Relaxed crystal structures

CaPt3O7 (R-3), relaxed in r2SCAN:
{"group": "R-3", "cell": {"a": 8.164, "c": 15.433}, "sites": [["Pt", "18f", 0.7166, 0.5736, -0.0031], ["Ca", "6c", 0, 0, 0.1435], ["O", "18f", 0.5217, 0.6234, -0.0633], ["O", "18f", 0.2545, 0.2063, -0.0668], ["O", "6c", 0, 0, 0.3999]]}

CaPt3O7 (R-3), relaxed in r2SCAN:
{"group": "R-3", "cell": {"a": 8.198, "c": 16.144}, "sites": [["Pt", "18f", 0.715, 0.573, -0.0013], ["Ca", "6c", 0, 0, 0.13], ["O", "18f", 0.5269, 0.6187, 0.0609], ["O", "18f", 0.2609, 0.2074, 0.0644], ["O", "6c", 0, 0, 0.2731]]}

CdPt3O7 (R-3), relaxed in r2SCAN:
{"group": "R-3", "cell": {"a": 8.232, "c": 15.124}, "sites": [["Pt", "18f", 0.7143, 0.5722, -0.0007], ["Cd", "6c", 0, 0, 0.1225], ["O", "18f", 0.5258, 0.6188, 0.064], ["O", "18f", 0.2663, 0.213, 0.0695], ["O", "6c", 0, 0, 0.2683]]}

ZnPd3O7 (R-3), relaxed in r2SCAN:
{"group": "R-3", "cell": {"a": 8.014, "c": 13.852}, "sites": [["Pd", "18f", 0.7157, 0.5743, 0.0004], ["Zn", "6c", 0, 0, 0.1141], ["O", "18f", 0.5242, 0.6197, 0.0708], ["O", "18f", 0.2547, 0.2054, 0.0769], ["O", "6c", 0, 0, 0.2579]]}

ZnPd3O7 (R-3), relaxed in PBE0:
{"group": "R-3", "cell": {"a": 7.947, "c": 14.18}, "sites": [["Pd", "18f", 0.7159, 0.5744, 0.0005], ["Zn", "6c", 0, 0, 0.1174], ["O", "18f", 0.5243, 0.6197, 0.0679], ["O", "18f", 0.2546, 0.2057, 0.0738], ["O", "6c", 0, 0, 0.2598]]}

ZnNi3O7 (R-3), relaxed in r2SCAN:
{"group": "R-3", "cell": {"a": 7.375, "c": 14.051}, "sites": [["Ni", "18f", 0.7142, 0.5737, -0.0003], ["Zn", "6c", 0, 0, 0.1248], ["O", "18f", 0.5257, 0.6213, 0.067], ["O", "18f", 0.2643, 0.211, 0.0729], ["O", "6c", 0, 0, 0.2645]]}

MgNi3O7 (R-3), relaxed in r2SCAN:
{"group": "R-3", "cell": {"a": 7.352, "c": 14.412}, "sites": [["Ni", "18f", 0.7144, 0.574, -0.001], ["Mg", "6c", 0, 0, 0.129], ["O", "18f", 0.5267, 0.6209, 0.0663], ["O", "18f", 0.2634, 0.2092, 0.0708], ["O", "6c", 0, 0, 0.2676]]}

MgPd3O7 (R-3), relaxed in r2SCAN:
{"group": "R-3", "cell": {"a": 7.988, "c": 14.297}, "sites": [["Pd", "18f", 0.716, 0.5746, -0.0002], ["Mg", "6c", 0, 0, 0.121], ["O", "18f", 0.525, 0.6194, 0.0696], ["O", "18f", 0.2537, 0.2039, 0.0741], ["O", "6c", 0, 0, 0.2607]]}

MgNi3O7 (R-3c), relaxed in r2SCAN:
{"group": "R-3c", "cell": {"a": 7.341, "c": 29.249}, "sites": [["Ni", "36f", 0.7148, 0.5744, 0.0004], ["Mg", "12c", 0, 0, 0.0647], ["O", "36f", 0.5269, 0.6209, -0.0327], ["O", "36f", 0.2622, 0.2081, -0.0348], ["O", "12c", 0, 0, 0.1338]]}

MgNi3O7 (P63), relaxed in r2SCAN:
{"group": "P6_3", "cell": {"a": 7.345, "c": 9.381}, "sites": [["Ni", "6c", 0.0481, 0.2392, 0], ["Ni", "6c", 0.6184, 0.0911, -0.0014], ["Mg", "2b", "1/3", "2/3", 0.1863], ["Mg", "2b", "1/3", "2/3", 0.7833], ["O", "6c", 0.8546, 0.2914, 0.1047], ["O", "6c", 0.807, 0.043, 0.8982], ["O", "6c", 0.6, 0.8796, 0.1079], ["O", "6c", 0.0754, 0.4625, 0.8925], ["O", "2a", 0, 0, 0.0989], ["O", "2b", "1/3", "2/3", 0.3963]]}

MgNi3O7 (P-1), relaxed in r2SCAN:
{"group": "P-1", "cell": {"a": 7.381, "b": 7.346, "c": 5.859, "alpha": 100.58, "beta": 112.03, "gamma": 119.37}, "sites": [["Mg", "1a", 0, 0, 0], ["Mg", "1b", 0, 0, 0.5], ["Ni", "2i", 0.7088, 0.5654, -0.0095], ["Ni", "2i", 0.4334, 0.1452, 0.0055], ["Ni", "2i", 0.8582, 0.286, 0.0012], ["O", "2i", 0.631, 0.7044, 0.2017], ["O", "2i", 0.4719, 0.9788, 0.1953], ["O", "2i", 0.1916, 0.5552, 0.1968], ["O", "2i", 0.3596, 0.2861, 0.2081], ["O", "2i", 0.8932, 0.1208, 0.2087], ["O", "2i", 0.0345, 0.8205, 0.2055], ["O", "2i", 0.7638, 0.4067, 0.1929]]}

CuNi3O7 (P-1), relaxed in r2SCAN:
{"group": "P-1", "cell": {"a": 7.396, "b": 7.376, "c": 5.738, "alpha": 100.57, "beta": 111.27, "gamma": 119.69}, "sites": [["Cu", "1a", 0, 0, 0], ["Cu", "1b", 0, 0, 0.5], ["Ni", "2i", 0.7084, 0.5651, -0.0105], ["Ni", "2i", 0.4341, 0.1457, 0.0061], ["Ni", "2i", 0.8574, 0.2867, 0.0002], ["O", "2i", 0.6279, 0.7022, 0.2028], ["O", "2i", 0.4714, 0.9775, 0.1965], ["O", "2i", 0.1875, 0.5504, 0.1995], ["O", "2i", 0.3472, 0.2769, 0.2077], ["O", "2i", 0.8933, 0.1173, 0.2078], ["O", "2i", 0.0356, 0.8268, 0.2067], ["O", "2i", 0.7591, 0.408, 0.1955]]}
